Relaxed structures: KCN

In KCN, every K atom was replaced by Rb or Cs. Each began in the structure of KCN, and the atoms and the lattice relaxed within its symmetry.

KCN (Pmmn), relaxed in r2SCAN+D3(BJ)-ATM (our DFT code):
{"group": "Pmmn", "origin": 2, "cell": {"a": 4.156, "b": 6.034, "c": 5.291}, "sites": [["C", "2b", 0.25, 0.75, 0.3614], ["K", "2a", 0.25, 0.25, 0.2237], ["N", "2b", 0.25, 0.75, 0.1406]]}

KCN (Pmmn), relaxed in TM (VASP):
{"group": "Pmmn", "origin": 2, "cell": {"a": 4.128, "b": 5.989, "c": 5.292}, "sites": [["C", "2b", 0.25, 0.75, 0.3624], ["K", "2a", 0.25, 0.25, 0.2259], ["N", "2b", 0.25, 0.75, 0.1394]]}

KCN (Pmmn), relaxed in revPBE0 (VASP):
{"group": "Pmmn", "origin": 2, "cell": {"a": 4.329, "b": 6.332, "c": 5.371}, "sites": [["C", "2b", 0.25, 0.75, 0.357], ["K", "2a", 0.25, 0.25, 0.2258], ["N", "2b", 0.25, 0.75, 0.1386]]}

KCN (Pmmn), relaxed in optB88-vdW (CP2K):
{"group": "Pmmn", "origin": 2, "cell": {"a": 4.115, "b": 6.03, "c": 5.273}, "sites": [["C", "2b", 0.25, 0.75, 0.3664], ["K", "2a", 0.25, 0.25, 0.2241], ["N", "2b", 0.25, 0.75, 0.1423]]}

RbCN (Pmmn), relaxed in r2SCAN (our DFT code):
{"group": "Pmmn", "origin": 2, "cell": {"a": 4.478, "b": 6.415, "c": 5.494}, "sites": [["C", "2b", 0.25, 0.75, 0.3539], ["N", "2b", 0.25, 0.75, 0.1411], ["Rb", "2a", 0.25, 0.25, 0.2267]]}

RbCN (Pmmn), relaxed in TM (VASP):
{"group": "Pmmn", "origin": 2, "cell": {"a": 4.404, "b": 6.32, "c": 5.483}, "sites": [["C", "2b", 0.25, 0.75, 0.3577], ["N", "2b", 0.25, 0.75, 0.1424], ["Rb", "2a", 0.25, 0.25, 0.2271]]}

RbCN (Pmmn), relaxed in revPBE0 (VASP):
{"group": "Pmmn", "origin": 2, "cell": {"a": 4.602, "b": 6.673, "c": 5.566}, "sites": [["C", "2b", 0.25, 0.75, 0.3494], ["N", "2b", 0.25, 0.75, 0.1386], ["Rb", "2a", 0.25, 0.25, 0.2296]]}

RbCN (Pmmn), relaxed in optB88-vdW (CP2K):
{"group": "Pmmn", "origin": 2, "cell": {"a": 4.383, "b": 6.346, "c": 5.461}, "sites": [["C", "2b", 0.25, 0.75, 0.3651], ["N", "2b", 0.25, 0.75, 0.1487], ["Rb", "2a", 0.25, 0.25, 0.2237]]}

CsCN (Pmmn), relaxed in r2SCAN (our DFT code):
{"group": "Pmmn", "origin": 2, "cell": {"a": 4.814, "b": 6.836, "c": 5.731}, "sites": [["C", "2b", 0.25, 0.75, 0.3482], ["Cs", "2a", 0.25, 0.25, 0.2283], ["N", "2b", 0.25, 0.75, 0.144]]}

CsCN (Pmmn), relaxed in r2SCAN+D3(BJ)-ATM (our DFT code):
{"group": "Pmmn", "origin": 2, "cell": {"a": 4.773, "b": 6.796, "c": 5.72}, "sites": [["C", "2b", 0.25, 0.75, 0.3507], ["Cs", "2a", 0.25, 0.25, 0.2272], ["N", "2b", 0.25, 0.75, 0.1462]]}

CsCN (Pmmn), relaxed in TM (VASP):
{"group": "Pmmn", "origin": 2, "cell": {"a": 4.731, "b": 6.73, "c": 5.713}, "sites": [["C", "2b", 0.25, 0.75, 0.3509], ["Cs", "2a", 0.25, 0.25, 0.2289], ["N", "2b", 0.25, 0.75, 0.1441]]}

CsCN (Pmmn), relaxed in revPBE0 (VASP):
{"group": "Pmmn", "origin": 2, "cell": {"a": 4.923, "b": 7.08, "c": 5.809}, "sites": [["C", "2b", 0.25, 0.75, 0.3399], ["Cs", "2a", 0.25, 0.25, 0.2345], ["N", "2b", 0.25, 0.75, 0.1378]]}

CsCN (Pmmn), relaxed in optB88-vdW (CP2K):
{"group": "Pmmn", "origin": 2, "cell": {"a": 4.773, "b": 6.758, "c": 5.643}, "sites": [["C", "2b", 0.25, 0.75, 0.3608], ["Cs", "2a", 0.25, 0.25, 0.221], ["N", "2b", 0.25, 0.75, 0.1512]]}

RbCN (Pmmn), held on the lattice of KCN, relaxed in r2SCAN (our DFT code):
{"group": "Pmmn", "origin": 2, "cell": {"a": 4.199, "b": 6.082, "c": 5.303}, "sites": [["C", "2b", 0.25, 0.75, 0.3785], ["N", "2b", 0.25, 0.75, 0.1584], ["Rb", "2a", 0.25, 0.25, 0.2126]]}

RbCN (Pmmn), held on the lattice of KCN, relaxed in TM (VASP):
{"group": "Pmmn", "origin": 2, "cell": {"a": 4.129, "b": 5.989, "c": 5.292}, "sites": [["C", "2b", 0.25, 0.75, 0.3833], ["N", "2b", 0.25, 0.75, 0.1607], ["Rb", "2a", 0.25, 0.25, 0.2107]]}

RbCN (Pmmn), held on the lattice of KCN, relaxed in revPBE0 (VASP):
{"group": "Pmmn", "origin": 2, "cell": {"a": 4.331, "b": 6.333, "c": 5.371}, "sites": [["C", "2b", 0.25, 0.75, 0.3657], ["N", "2b", 0.25, 0.75, 0.1476], ["Rb", "2a", 0.25, 0.25, 0.2232]]}

RbCN (Pmmn), held on the lattice of KCN, relaxed in optB88-vdW (CP2K):
{"group": "Pmmn", "origin": 2, "cell": {"a": 4.113, "b": 6.03, "c": 5.274}, "sites": [["C", "2b", 0.25, 0.75, 0.3808], ["N", "2b", 0.25, 0.75, 0.1573], ["Rb", "2a", 0.25, 0.25, 0.2149]]}
